Relaxed point defects in InTaO3 (C2/m)

Each is one defect in a periodic cell, named by the atoms that it adds and removes. Nearby atoms may have rearranged, and its site needn't be the most stable one. Unless it was free, the lattice is the bulk crystal's, which may come from another functional.

One O vacancy (In12O35Ta12, charge +2), loosely relaxed in r2SCAN:
59
Lattice="-9.547 0 0.131 -3.3837 -4.1833 -8.4646 -1.3898 -8.3665 8.5301" pbc="T T T"
O -11.839 -4.125 -7.525
In -6.174 -3.917 -6.371
Ta -11.35 -4.161 -5.766
O -9.907 -5.463 -5.603
O -9.979 -2.824 -5.43
O -7.622 -7.179 -5.118
O -3.018 -2.851 -5.096
O -12.458 -5.509 -4.921
O -7.851 -4.174 -4.47
Ta -4.14 -6.707 -4.253
Ta -8.685 -6.007 -4.221
Ta -8.748 -2.35 -4.025
O -5.291 -8.392 -3.768
O -5.356 -5.492 -3.508
O -5.427 -2.833 -3.424
O -10.104 -6.85 -3.261
Ta -11.274 -8.315 -2.579
O -7.813 -5.725 -2.454
Ta -6.554 -4.227 -2.536
O -3.201 -1.4 -2.472
O -12.626 -6.837 -2.358
O -12.578 -9.769 -2.313
O -7.906 -2.821 -2.308
In -11.427 -4.823 -1.962
In -6.708 -8.411 -1.922
O -5.747 -4.287 -0.875
O -10.572 -8.324 -0.849
In -4.806 -10.636 -0.054
In -4.585 -2.427 -0.032
In -9.573 -1.929 -0.027
In -9.523 -10.089 0.14
In -4.854 -6.209 0.111
In -9.685 -6.478 0.206
O -3.499 -4.384 0.812
O -8.549 -8.194 1.079
In -2.874 -8.425 2.115
In -7.746 -4.316 2.096
O -1.644 -2.829 2.491
O -6.546 -9.76 2.616
O -6.408 -6.861 2.561
Ta -2.879 -4.326 2.561
O -11.083 -5.694 2.675
Ta -7.738 -8.236 2.767
O -4.128 -5.604 3.415
O -9.036 -9.582 3.614
O -8.928 -6.977 3.698
O -4.239 -8.396 3.892
O -8.998 -4.153 3.997
Ta -5.407 -6.642 4.306
Ta -5.546 -10.026 4.354
Ta -10.23 -5.887 4.498
O -6.675 -8.283 4.741
O -6.606 -5.375 5.036
O -1.898 -7.076 5.133
O -11.458 -9.739 5.425
Ta -3.214 -8.391 5.94
O -4.484 -6.887 6.02
In -7.973 -8.168 6.652
O -2.579 -8.327 7.682

One O vacancy (In12O35Ta12, charge +1, atomic moments summing to 0.4 μB), loosely relaxed in r2SCAN:
59
Lattice="-9.547 0 0.131 -3.3837 -4.1833 -8.4646 -1.3898 -8.3665 8.5301" pbc="T T T"
O -11.864 -4.101 -7.483
In -6.272 -4.011 -6.408
O -9.859 -5.472 -5.748
Ta -11.284 -4.156 -5.746
O -7.594 -7.108 -5.046
O -2.931 -2.854 -4.995
O -12.433 -5.509 -4.933
O -7.766 -4.167 -4.543
Ta -4.111 -6.699 -4.247
Ta -8.756 -5.958 -4.224
Ta -8.798 -2.421 -4.064
O -5.294 -8.386 -3.766
O -5.37 -5.532 -3.497
O -10.11 -6.965 -3.384
O -5.402 -2.854 -3.398
Ta -11.319 -8.309 -2.553
Ta -6.563 -4.233 -2.558
O -7.879 -5.685 -2.459
O -3.176 -1.426 -2.454
O -12.652 -6.873 -2.392
O -12.618 -9.761 -2.297
O -7.934 -2.851 -2.322
In -11.088 -4.341 -2.149
In -6.709 -8.354 -1.956
O -5.763 -4.314 -0.893
O -10.577 -8.268 -0.835
In -4.594 -6.178 -0.079
In -4.838 -10.64 -0.024
In -4.682 -2.453 0.023
In -9.512 -1.903 0.011
In -9.603 -6.419 0.134
In -9.66 -10.073 0.215
O -3.616 -4.331 0.91
O -8.572 -8.263 1.115
In -2.886 -8.425 2.133
In -7.643 -4.37 2.155
O -1.643 -2.84 2.491
O -6.514 -9.78 2.642
O -6.446 -6.884 2.61
Ta -2.919 -4.294 2.627
O -11.158 -5.711 2.696
Ta -7.752 -8.287 2.791
O -11.311 -11.123 2.917
O -4.184 -5.547 3.518
O -9.018 -9.628 3.676
O -8.962 -7.012 3.698
O -4.252 -8.386 3.906
O -9.015 -4.199 3.976
Ta -5.531 -10.048 4.375
Ta -5.438 -6.655 4.351
Ta -10.242 -5.892 4.482
O -6.688 -8.323 4.781
O -1.909 -7.081 5.14
O -6.673 -5.451 5.104
O -11.5 -9.763 5.351
Ta -3.21 -8.394 5.94
O -4.492 -6.922 6.058
In -8.028 -8.196 6.622
O -2.526 -8.37 7.666

One In vacancy (In11O36Ta12, charge -1), loosely relaxed in r2SCAN:
59
Lattice="-9.547 0 0.131 -3.3837 -4.1833 -8.4646 -1.3898 -8.3665 8.5301" pbc="T T T"
O -11.866 -4.138 -7.382
In -6.211 -4.153 -6.324
O -9.821 -5.621 -5.896
Ta -11.127 -4.168 -5.657
O -7.61 -6.993 -4.957
O -2.84 -2.858 -4.983
O -12.381 -5.541 -4.914
O -7.591 -4.177 -4.576
Ta -4.068 -6.664 -4.199
Ta -8.889 -5.853 -4.131
Ta -8.886 -2.513 -4.109
O -5.308 -8.356 -3.768
O -10.029 -4.188 -3.771
O -10.094 -7.102 -3.422
O -5.317 -5.505 -3.428
O -5.315 -2.86 -3.381
Ta -6.57 -4.192 -2.586
Ta -11.339 -8.371 -2.526
O -3.113 -1.384 -2.456
O -12.653 -9.809 -2.379
O -12.664 -6.964 -2.357
O -7.887 -5.629 -2.431
O -7.868 -2.753 -2.408
In -6.697 -8.432 -1.998
O -5.824 -4.219 -0.873
O -10.584 -8.366 -0.825
In -4.738 -6.025 0.048
In -4.715 -10.696 0.058
In -9.582 -10.234 0.144
In -9.522 -6.511 0.149
In -4.834 -2.329 0.082
In -9.542 -1.836 0.2
O -3.739 -4.159 0.986
O -8.495 -8.429 1.072
In -2.821 -8.368 2.135
In -7.625 -4.073 2.164
O -1.707 -5.607 2.536
O -1.666 -2.753 2.544
O -6.436 -9.83 2.64
O -6.452 -6.969 2.619
O -11.223 -11.071 2.666
Ta -3.013 -4.149 2.708
Ta -7.765 -8.416 2.787
O -4.259 -5.481 3.545
O -8.999 -9.725 3.617
O -9.028 -7.063 3.578
O -4.241 -8.37 3.891
O -9.028 -4.195 3.924
Ta -5.476 -6.682 4.322
Ta -5.45 -10.074 4.373
Ta -10.25 -5.874 4.36
O -6.691 -8.38 4.788
O -1.949 -7.011 5.047
O -6.729 -5.557 5.138
O -11.467 -9.646 5.173
Ta -3.172 -8.357 5.898
O -4.48 -6.91 6.042
In -8.125 -8.368 6.528
O -2.398 -8.342 7.594

One interstitial O atom (In12O37Ta12, charge -2), loosely relaxed in r2SCAN:
61
Lattice="-9.547 0 0.131 -3.3837 -4.1833 -8.4646 -1.3898 -8.3665 8.5301" pbc="T T T"
O -11.597 -4.093 -7.565
In -6.208 -4.171 -6.451
O -9.728 -5.628 -5.842
Ta -11.053 -4.183 -5.847
O -2.767 -2.809 -5.216
O -12.349 -5.49 -5.017
O -7.426 -6.894 -4.834
O -7.553 -4.158 -4.603
Ta -3.974 -6.681 -4.284
Ta -8.773 -2.471 -4.188
Ta -8.805 -5.832 -4.11
O -5.282 -8.292 -3.789
O -9.985 -4.127 -3.701
O -5.206 -2.856 -3.632
O -5.224 -5.485 -3.524
O -9.967 -7.081 -3.34
Ta -6.411 -4.163 -2.683
O -2.987 -1.529 -2.664
Ta -11.329 -8.353 -2.494
O -7.648 -2.626 -2.518
O -12.543 -6.818 -2.438
O -7.797 -5.493 -2.397
O -12.712 -9.683 -2.252
In -2.148 -4.025 -2.302
In -6.753 -8.402 -2.109
O -5.578 -4.143 -1.009
O -10.632 -8.286 -0.758
In -4.705 -10.802 -0.061
In -9.652 -6.409 0.124
In -4.474 -5.844 0.133
In -9.549 -10.096 0.269
In -4.674 -2.486 0.321
In -10.286 -3.128 0.527
O -2.852 -4.124 0.721
O -8.505 -8.121 1.106
O -5.002 -4.278 1.777
In -2.84 -8.191 2.005
In -7.251 -4.485 1.993
O -6.381 -9.607 2.478
O -1.61 -2.835 2.499
O -11.08 -11.139 2.626
O -6.488 -6.728 2.749
O -1.842 -5.719 2.686
Ta -3.145 -4.196 2.675
Ta -7.748 -8.253 2.809
O -8.931 -9.699 3.464
O -9.064 -7.052 3.722
O -4.22 -8.275 3.817
O -4.185 -5.424 3.925
O -8.987 -4.227 3.997
Ta -5.38 -10.007 4.144
Ta -5.449 -6.682 4.49
Ta -10.274 -5.824 4.469
O -6.664 -8.401 4.752
O -11.344 -9.617 5.13
O -1.936 -6.937 5.284
O -6.715 -5.56 5.317
Ta -3.097 -8.408 5.952
O -4.539 -7.103 6.17
In -8.017 -8.814 6.668
O -2.479 -8.444 7.652

One interstitial Ta atom (In12O36Ta13, charge +5), loosely relaxed in r2SCAN:
61
Lattice="-9.547 0 0.131 -3.3837 -4.1833 -8.4646 -1.3898 -8.3665 8.5301" pbc="T T T"
O -11.867 -4.385 -7.46
In -6.177 -4.044 -6.323
O -9.981 -5.774 -5.72
Ta -11.199 -4.232 -5.726
O -2.863 -2.847 -5.111
O -7.693 -6.95 -4.983
O -12.46 -5.447 -4.758
O -7.688 -4.185 -4.535
Ta -8.819 -2.461 -4.229
Ta -4.049 -6.636 -4.051
Ta -8.919 -5.771 -3.993
O -5.36 -8.354 -3.888
O -10.151 -4.168 -3.665
O -5.422 -5.521 -3.454
O -5.338 -2.833 -3.411
O -10.106 -6.954 -3.147
Ta -11.319 -8.353 -2.452
Ta -6.567 -4.14 -2.545
O -3.077 -1.452 -2.51
O -3.114 -6.834 -2.392
O -7.935 -2.688 -2.419
O -12.645 -9.813 -2.32
O -7.935 -5.552 -2.312
In -11.353 -4.329 -1.922
In -6.874 -8.934 -1.614
O -5.741 -4.109 -0.887
O -10.631 -8.317 -0.72
In -4.601 -2.061 -0.39
In -9.38 -1.817 -0.184
In -4.688 -10.8 0.019
In -9.47 -6.61 0.016
In -5.035 -6.164 0.062
In -9.809 -10.307 0.341
O -8.408 -8.228 0.94
O -3.218 -4.189 1.031
Ta -10.882 -4.148 1.098
In -2.893 -8.501 2.091
In -7.556 -3.728 2.225
O -1.423 -2.867 2.362
O -10.924 -5.453 2.489
O -11.208 -11.249 2.629
O -6.455 -9.769 2.594
O -6.443 -6.895 2.629
Ta -7.735 -8.33 2.681
Ta -3.214 -4.169 3.079
O -4.252 -5.624 3.424
O -9.009 -9.699 3.453
O -8.977 -7.069 3.63
O -4.291 -8.374 3.895
O -8.98 -4.119 4.081
Ta -5.459 -10.079 4.287
Ta -5.584 -6.756 4.398
Ta -10.125 -5.875 4.43
O -6.718 -8.347 4.785
O -1.955 -6.971 4.912
O -11.495 -9.645 4.981
O -6.666 -5.444 5.193
Ta -3.14 -8.382 5.76
O -4.411 -6.885 6.019
In -8.219 -8.442 6.504
O -2.249 -8.462 7.415

One interstitial Ta atom (In12O36Ta13, charge +4, atomic moments summing to 0.6 μB), loosely relaxed in r2SCAN:
61
Lattice="-9.547 0 0.131 -3.3837 -4.1833 -8.4646 -1.3898 -8.3665 8.5301" pbc="T T T"
O -11.919 -4.361 -7.406
In -6.157 -4.087 -6.287
O -10.048 -5.844 -5.688
Ta -11.217 -4.217 -5.679
O -2.86 -2.841 -5.077
O -7.74 -7.036 -4.907
O -12.478 -5.449 -4.707
O -7.699 -4.218 -4.548
Ta -8.825 -2.469 -4.202
Ta -4.098 -6.656 -4.056
Ta -8.905 -5.797 -3.974
O -5.396 -8.415 -3.796
O -10.147 -4.178 -3.667
O -5.427 -5.539 -3.378
O -5.339 -2.849 -3.435
O -10.135 -6.875 -3.024
Ta -11.321 -8.387 -2.494
Ta -6.562 -4.131 -2.515
O -3.112 -1.38 -2.504
O -12.6 -9.881 -2.372
O -3.153 -6.948 -2.377
O -7.915 -2.701 -2.44
O -7.925 -5.54 -2.311
In -11.188 -4.521 -1.85
In -6.792 -8.817 -1.717
O -5.724 -4.074 -0.86
O -10.639 -8.477 -0.75
In -4.585 -2.101 -0.253
In -4.602 -10.699 -0.001
In -9.648 -1.695 -0.041
In -9.673 -6.739 0.129
In -4.817 -6.079 0.07
In -9.69 -10.372 0.257
O -8.49 -8.324 0.958
Ta -10.787 -4.162 1.02
O -3.18 -4.028 1.02
In -2.812 -8.41 2.124
In -7.816 -3.54 2.138
O -6.437 -6.937 2.53
O -10.913 -5.429 2.53
O -1.527 -2.879 2.536
O -11.203 -11.28 2.64
O -6.461 -9.81 2.589
Ta -7.733 -8.361 2.67
Ta -3.14 -4.141 3.04
O -4.19 -5.669 3.26
O -9.006 -9.703 3.502
O -8.957 -7.071 3.576
O -4.274 -8.378 3.848
O -8.969 -4.117 4.066
Ta -5.472 -10.064 4.301
Ta -5.541 -6.704 4.267
Ta -10.125 -5.89 4.372
O -6.691 -8.312 4.731
O -1.929 -7.019 4.843
O -11.51 -9.664 5.018
O -6.625 -5.376 5.041
Ta -3.161 -8.346 5.739
O -4.399 -6.821 5.916
In -8.169 -8.412 6.496
O -2.302 -8.317 7.422

One interstitial In atom (In13O36Ta12, charge +3), loosely relaxed in r2SCAN:
61
Lattice="-9.547 0 0.131 -3.3837 -4.1833 -8.4646 -1.3898 -8.3665 8.5301" pbc="T T T"
O -12.064 -3.801 -7.227
In -6.23 -3.922 -6.403
O -9.908 -5.453 -5.98
Ta -11.287 -4.032 -5.543
O -7.655 -7.018 -5.247
O -12.365 -5.728 -5.091
O -7.633 -4.155 -4.566
O -2.989 -3.019 -4.605
Ta -8.772 -5.84 -4.346
Ta -4.205 -6.688 -4.226
Ta -8.936 -2.509 -3.981
O -5.331 -8.349 -3.752
O -10.159 -7.089 -3.818
O -10.107 -4.226 -3.7
O -5.336 -5.428 -3.453
O -5.421 -2.771 -3.009
Ta -11.266 -8.323 -2.651
O -8.007 -5.761 -2.525
Ta -6.643 -4.26 -2.509
O -12.544 -9.736 -2.375
O -12.623 -6.859 -2.409
O -8.078 -2.971 -2.268
O -3.184 -1.246 -2.293
In -6.63 -9.022 -2.173
In -10.634 -4.501 -1.485
O -10.313 -8.087 -1.07
O -6.054 -4.513 -0.765
In -8.346 -7.408 -0.626
In -4.103 -6.387 -0.419
In -4.694 -2.326 -0.084
In -4.904 -10.5 0.095
In -9.537 -1.563 0.204
In -10.194 -10.288 0.465
O -3.527 -4.24 0.737
In -7.243 -5.423 0.938
O -8.556 -8.781 1.16
In -2.909 -8.325 2.11
O -6.528 -7.043 2.477
O -1.667 -5.661 2.549
Ta -2.995 -4.233 2.495
In -7.686 -3.206 2.508
O -1.688 -2.795 2.511
O -11.337 -10.989 2.823
O -6.495 -9.982 2.821
Ta -7.817 -8.532 2.85
O -4.29 -5.525 3.322
O -9.021 -7.141 3.646
O -9.02 -9.755 3.808
O -4.26 -8.419 3.928
O -9.092 -4.18 3.927
Ta -5.495 -6.684 4.189
Ta -10.192 -5.87 4.332
Ta -5.555 -10.067 4.601
O -6.703 -8.32 4.783
O -6.701 -5.501 4.967
O -1.93 -6.878 5.182
O -11.489 -9.631 5.346
Ta -3.178 -8.295 5.918
O -4.436 -6.735 5.91
In -8.259 -8.159 6.52
O -2.503 -8.184 7.647

One interstitial In atom (In13O36Ta12, charge +1), loosely relaxed in r2SCAN:
61
Lattice="-9.547 0 0.131 -3.3837 -4.1833 -8.4646 -1.3898 -8.3665 8.5301" pbc="T T T"
O -11.96 -4.193 -7.354
In -6.3 -4.288 -6.426
O -9.897 -5.661 -5.816
Ta -11.2 -4.203 -5.645
O -7.647 -7.027 -4.914
O -12.393 -5.584 -4.856
O -2.898 -2.918 -4.901
O -7.648 -4.175 -4.574
Ta -4.127 -6.676 -4.12
Ta -8.851 -5.863 -4.059
Ta -8.885 -2.519 -4.102
O -5.314 -8.376 -3.742
O -10.105 -4.182 -3.677
O -10.108 -7.058 -3.355
O -5.278 -5.468 -3.277
O -5.332 -2.785 -3.287
Ta -11.299 -8.436 -2.551
Ta -6.569 -4.124 -2.552
O -3.078 -1.413 -2.469
O -12.634 -9.853 -2.422
O -7.887 -5.581 -2.389
O -7.943 -2.729 -2.4
O -12.65 -7 -2.279
In -6.736 -8.646 -1.993
In -2.002 -3.757 -2.048
O -10.598 -8.48 -0.83
O -5.946 -4.08 -0.812
In -3.654 -6.234 -0.212
In -4.734 -10.69 0.049
In -9.493 -10.276 0.078
In -4.795 -2.305 0.063
In -9.643 -1.801 0.151
In -9.904 -6.553 0.338
In -6.743 -6.039 0.38
O -3.636 -4.062 0.939
O -8.564 -8.433 1.088
In -12.363 -8.737 2.221
In -7.709 -3.583 2.231
O -6.433 -7.035 2.527
O -1.65 -5.524 2.488
O -6.493 -9.872 2.644
O -1.708 -2.668 2.627
O -11.317 -11.093 2.698
Ta -3.007 -4.131 2.679
Ta -7.829 -8.438 2.794
O -4.24 -5.508 3.442
O -9.017 -7.02 3.502
O -9.065 -9.7 3.62
O -4.258 -8.408 3.858
O -9.034 -4.141 3.957
Ta -5.46 -6.689 4.221
Ta -5.507 -10.04 4.338
Ta -10.241 -5.862 4.328
O -6.708 -8.345 4.755
O -1.933 -7.032 4.99
O -6.686 -5.528 5.045
O -11.509 -9.695 5.198
Ta -3.167 -8.328 5.855
O -4.465 -6.873 5.959
In -8.052 -8.318 6.602
O -2.419 -8.298 7.571

One interstitial In atom (In13O36Ta12, charge +2, atomic moments summing to 0.6 μB), loosely relaxed in r2SCAN:
61
Lattice="-9.547 0 0.131 -3.3837 -4.1833 -8.4646 -1.3898 -8.3665 8.5301" pbc="T T T"
O -12.082 -3.857 -7.201
In -6.218 -3.954 -6.372
O -9.927 -5.459 -5.976
Ta -11.305 -4.061 -5.511
O -7.658 -7.012 -5.265
O -12.383 -5.729 -5.067
O -7.662 -4.14 -4.601
O -3.018 -3.032 -4.597
Ta -8.814 -5.873 -4.351
Ta -4.207 -6.718 -4.233
Ta -8.957 -2.523 -3.995
O -5.35 -8.373 -3.778
O -10.149 -7.117 -3.778
O -10.111 -4.253 -3.689
O -5.341 -5.414 -3.536
O -5.463 -2.731 -3.037
Ta -11.291 -8.361 -2.691
O -7.941 -5.78 -2.581
Ta -6.632 -4.255 -2.567
O -12.587 -9.767 -2.416
O -12.665 -6.909 -2.407
O -8.142 -3.042 -2.255
O -3.187 -1.253 -2.281
In -6.789 -8.749 -2.086
In -10.352 -4.287 -1.353
O -10.426 -8.22 -1.028
O -5.956 -4.433 -0.862
In -8.783 -6.968 -0.386
In -3.973 -6.431 -0.387
In -4.659 -2.335 -0.142
In -4.882 -10.47 0.145
In -9.976 -10.277 0.268
In -9.605 -1.559 0.259
O -3.522 -4.262 0.727
In -6.781 -5.46 0.98
O -8.587 -8.686 1.164
In -2.862 -8.447 2.141
In -7.781 -3.205 2.328
O -6.447 -7.149 2.527
O -1.681 -5.661 2.51
Ta -3.009 -4.234 2.493
O -1.683 -2.814 2.482
O -6.531 -10.004 2.832
O -11.406 -10.955 2.853
Ta -7.829 -8.527 2.859
O -4.317 -5.528 3.312
O -8.986 -7.097 3.608
O -9.048 -9.723 3.848
O -4.259 -8.447 3.947
O -9.078 -4.184 3.9
Ta -5.46 -6.706 4.234
Ta -10.23 -5.885 4.302
Ta -5.558 -10.055 4.603
O -6.713 -8.327 4.818
O -1.89 -7.036 5.046
O -6.706 -5.545 5
O -11.522 -9.71 5.405
Ta -3.167 -8.294 5.932
O -4.397 -6.736 5.927
In -8.31 -8.165 6.496
O -2.474 -8.151 7.655

O in place of one In atom (In11O37Ta12, charge -3), loosely relaxed in r2SCAN:
60
Lattice="-9.547 0 0.131 -3.3837 -4.1833 -8.4646 -1.3898 -8.3665 8.5301" pbc="T T T"
O -11.747 -3.927 -7.442
In -6.264 -4.461 -6.395
O -9.876 -5.697 -5.887
Ta -11.111 -4.16 -5.737
O -7.644 -6.987 -5.052
O -12.394 -5.597 -5.073
O -2.804 -2.922 -4.977
O -7.576 -4.226 -4.629
Ta -4.027 -6.724 -4.283
Ta -8.899 -5.87 -4.097
Ta -8.82 -2.545 -4.144
O -5.314 -8.353 -3.777
O -10.001 -4.225 -3.759
O -5.275 -5.484 -3.609
O -10.042 -7.134 -3.348
O -5.25 -2.817 -3.35
Ta -6.472 -4.238 -2.644
Ta -11.341 -8.409 -2.46
O -7.804 -5.673 -2.478
O -3.091 -1.39 -2.511
O -12.635 -6.923 -2.434
O -7.828 -2.825 -2.439
O -12.721 -9.773 -2.343
In -6.696 -8.47 -1.916
O -5.727 -4.332 -0.97
O -10.725 -8.569 -0.769
O -1.913 -3.098 -0.667
In -11.125 -5.223 -0.426
In -3.854 -2.264 -0.438
In -4.752 -10.72 -0.077
In -9.593 -10.224 0.217
In -9.71 -2.114 0.174
In -5.148 -6.089 0.293
O -8.415 -8.526 1.071
O -3.726 -4.49 1.051
In -2.806 -7.993 2.026
In -7.496 -3.663 1.955
O -1.678 -2.884 2.472
O -11.123 -11.153 2.644
O -6.374 -9.813 2.605
O -1.784 -5.746 2.612
O -6.416 -6.986 2.664
Ta -7.764 -8.411 2.757
Ta -3.085 -4.212 2.774
O -8.924 -9.78 3.606
O -9.037 -7.118 3.602
O -4.279 -5.506 3.685
O -4.199 -8.371 3.879
O -9.031 -4.24 3.892
Ta -5.414 -10.063 4.28
Ta -5.516 -6.736 4.42
Ta -10.2 -5.875 4.361
O -6.653 -8.423 4.817
O -11.418 -9.667 5.095
O -1.914 -6.991 5.126
O -6.75 -5.586 5.203
Ta -3.099 -8.382 5.852
O -4.465 -6.992 6.091
In -7.829 -8.84 6.825
O -2.378 -8.5 7.568

Ta in place of one O atom (In12O35Ta13, charge +1), loosely relaxed in r2SCAN:
60
Lattice="-9.547 0 0.131 -3.3837 -4.1833 -8.4646 -1.3898 -8.3665 8.5301" pbc="T T T"
In -6.188 -3.544 -6.512
O -9.864 -5.557 -6.188
Ta -11.418 -4.129 -5.617
O -7.63 -6.959 -5.092
O -2.986 -2.745 -5.111
O -12.552 -5.507 -4.993
O -7.68 -4.107 -4.7
Ta -8.985 -2.408 -4.414
Ta -8.834 -5.82 -4.29
Ta -4.266 -6.616 -4.064
O -10.21 -4.193 -3.948
O -5.277 -8.278 -3.655
O -10.121 -7.002 -3.624
O -5.445 -2.789 -3.434
O -5.425 -5.378 -3.315
Ta -6.788 -4.009 -2.671
Ta -11.279 -8.229 -2.588
O -8.164 -2.663 -2.644
O -8.04 -5.518 -2.55
O -3.066 -1.47 -2.472
O -12.564 -6.706 -2.448
O -12.749 -9.462 -2.267
In -11.258 -4.451 -1.722
In -5.346 -9.128 -1.279
O -10.501 -8.062 -0.883
O -6.382 -3.608 -0.843
In -9.517 -10.045 -0.126
In -13.284 -11.981 0.016
In -3.628 -2.033 0.108
In -9.458 -6.388 0.157
In -5.429 -5.777 0.483
Ta -6.599 -2.17 0.518
In -10.103 -2.104 0.616
O -8.426 -8.184 1.003
O -3.64 -4.347 1.041
In -3.437 -9.009 1.793
In -8.081 -4.19 1.977
O -11.411 -11.117 2.479
O -1.679 -2.799 2.594
O -6.472 -9.69 2.662
O -1.661 -5.641 2.656
Ta -7.809 -8.289 2.754
O -6.485 -6.869 2.765
Ta -3.016 -4.23 2.765
O -9.065 -9.751 3.275
O -4.279 -5.428 3.693
O -9.03 -7.109 3.751
O -4.355 -8.314 3.922
O -9.006 -4.195 3.923
Ta -10.208 -5.831 4.424
Ta -5.553 -9.941 4.452
Ta -5.461 -6.633 4.46
O -11.574 -9.51 4.79
O -6.763 -8.368 4.952
O -1.917 -6.844 5.292
O -6.727 -5.522 5.34
Ta -3.099 -8.342 5.834
O -4.502 -7.001 6.146
In -7.615 -8.529 6.96
O -2.265 -8.549 7.45

Ta in place of one O atom (In12O35Ta13, charge +3), loosely relaxed in r2SCAN:
60
Lattice="-9.547 0 0.131 -3.3837 -4.1833 -8.4646 -1.3898 -8.3665 8.5301" pbc="T T T"
O -11.871 -4.283 -7.553
In -6.37 -3.962 -6.544
Ta -11.286 -4.178 -5.816
O -9.87 -5.508 -5.598
O -9.867 -2.865 -5.573
O -2.912 -2.79 -5.242
O -7.497 -7.044 -4.962
O -12.439 -5.438 -4.915
Ta -4.041 -6.781 -4.381
O -7.691 -4.204 -4.45
Ta -8.746 -5.968 -4.155
Ta -8.799 -2.426 -4.043
O -5.291 -8.379 -3.848
O -5.332 -5.648 -3.487
O -5.306 -2.782 -3.492
O -9.962 -7.145 -3.367
Ta -6.285 -4.2 -2.757
O -3.148 -1.403 -2.598
Ta -11.285 -8.349 -2.53
O -12.53 -6.769 -2.471
O -12.7 -9.686 -2.311
O -7.909 -2.94 -2.261
O -7.872 -5.56 -2.238
In -6.715 -8.505 -2.011
In -11.583 -4.822 -1.95
Ta -9.056 -4.348 -1.269
O -5.663 -4.22 -1.01
O -10.672 -8.275 -0.784
In -4.456 -2.371 -0.17
In -4.743 -10.634 -0.089
In -9.522 -10.022 0.104
In -4.886 -6.117 0.098
In -9.773 -1.827 0.106
In -9.973 -6.435 0.498
O -3.68 -4.301 0.935
O -8.742 -8.142 1.183
In -7.66 -4.26 1.837
In -2.885 -8.325 2.006
O -1.58 -2.829 2.386
O -6.528 -9.72 2.527
O -6.516 -6.819 2.603
O -11.142 -5.705 2.609
Ta -2.949 -4.261 2.624
Ta -7.793 -8.264 2.791
O -4.21 -5.504 3.496
O -8.953 -9.697 3.705
O -4.232 -8.328 3.798
O -9.004 -7.07 3.777
O -8.991 -4.182 3.92
Ta -5.432 -9.945 4.183
Ta -5.471 -6.639 4.318
Ta -10.252 -5.879 4.479
O -6.659 -8.328 4.704
O -1.962 -6.994 5.149
O -6.716 -5.564 5.229
O -11.412 -9.644 5.308
Ta -3.202 -8.377 5.918
O -4.503 -6.924 6.014
In -7.917 -8.175 6.63
O -2.585 -8.373 7.681

Ta in place of one O atom (In12O35Ta13, charge -3, atomic moments summing to 1.2 μB), loosely relaxed in r2SCAN:
60
Lattice="-9.547 0 0.131 -3.3837 -4.1833 -8.4646 -1.3898 -8.3665 8.5301" pbc="T T T"
In -5.328 -3.916 -7.4
O -9.826 -5.684 -5.918
Ta -11.346 -4.262 -5.82
O -2.863 -2.736 -5.2
O -12.501 -5.451 -4.759
O -7.712 -6.964 -4.704
O -7.694 -4.137 -4.521
Ta -8.893 -2.43 -4.463
Ta -4.209 -6.574 -4.042
Ta -8.938 -5.738 -4.017
O -10.202 -4.081 -3.831
O -5.322 -8.288 -3.633
O -5.32 -2.788 -3.487
O -10.202 -6.905 -3.26
O -5.396 -5.387 -3.177
Ta -6.69 -3.99 -2.661
O -7.88 -2.388 -2.731
O -2.999 -1.435 -2.613
Ta -11.342 -8.255 -2.373
O -3.211 -6.9 -2.405
O -12.794 -9.584 -2.311
O -8.058 -5.367 -2.299
In -11.286 -4.232 -1.575
In -5.463 -8.996 -1.457
O -6.401 -3.476 -0.846
O -10.696 -8.054 -0.686
In -3.525 -2.245 -0.19
In -13.196 -11.683 -0.009
In -9.557 -6.296 0.083
In -9.902 -11.718 0.448
In -5.515 -5.741 0.676
Ta -6.675 -2.094 0.659
In -9.624 -2.03 0.656
O -8.279 -7.941 0.935
O -3.856 -4.157 1.243
In -4.047 -8.735 1.533
In -8.053 -4.352 1.848
O -11.201 -11.291 2.428
O -6.29 -9.558 2.472
Ta -7.769 -8.283 2.638
O -1.735 -5.497 2.62
O -6.448 -6.818 2.75
O -1.795 -2.675 2.712
Ta -3.12 -4.115 2.936
O -9.027 -9.716 3.173
O -9.02 -7.049 3.62
O -4.317 -8.27 3.846
O -4.326 -5.444 3.752
O -9.049 -4.109 3.917
Ta -5.438 -9.997 4.282
Ta -10.18 -5.767 4.312
Ta -5.551 -6.64 4.528
O -11.477 -9.527 4.77
O -6.764 -8.397 4.813
O -1.933 -6.83 5.105
O -6.78 -5.473 5.327
Ta -3.067 -8.304 5.694
O -4.508 -7.029 6.113
In -8.096 -8.891 6.583
O -2.332 -8.376 7.38
